Relaxed crystal structures

Rb2CO3 (P63/mmc), relaxed in r2SCAN:
{"group": "P6_3/mmc", "cell": {"a": 6.002, "c": 7.102}, "sites": [["Rb", "2a", 0, 0, 0], ["Rb", "2d", "1/3", "2/3", 0.75], ["C", "2c", "1/3", "2/3", 0.25], ["O", "6h", 0.2091, 0.4182, 0.25]]}

Rb2TiO3 (I4mm), relaxed in r2SCAN:
{"group": "I4mm", "cell": {"a": 3.938, "c": 13.9}, "sites": [["Ti", "2a", 0, 0, 0.0325], ["O", "4b", 0, 0.5, 0.0021], ["O", "2a", 0, 0, 0.1579], ["Rb", "2a", 0, 0, 0.3704], ["Rb", "2a", 0, 0, 0.6624]]}

Rb2C3O3 (P-62m), relaxed in r2SCAN:
{"group": "P-62m", "cell": {"a": 6.519, "c": 3.767}, "sites": [["Rb", "2d", "1/3", "2/3", 0.5], ["C", "3f", 0.1258, 0, 0], ["O", "3f", 0.3222, 0, 0]]}

RbBO2 (R-3m), relaxed in r2SCAN:
{"group": "R-3m", "cell": {"a": 4.236, "c": 16.929}, "sites": [["B", "3a", 0, 0, 0], ["Rb", "3b", 0, 0, 0.5], ["O", "6c", 0, 0, 0.0744]]}

Rb2TiO3 (P21/m), relaxed in r2SCAN:
{"group": "P2_1/m", "cell": {"a": 8.901, "b": 4.011, "c": 6.429, "beta": 108.65}, "sites": [["Ti", "2e", 0.143, 0.25, 0.0826], ["O", "2e", 0.907, 0.25, 0.9463], ["O", "2e", 0.2547, 0.25, 0.3674], ["O", "2e", 0.2803, 0.25, 0.933], ["Rb", "2e", 0.8307, 0.25, 0.3869], ["Rb", "2e", 0.5409, 0.25, 0.7618]]}
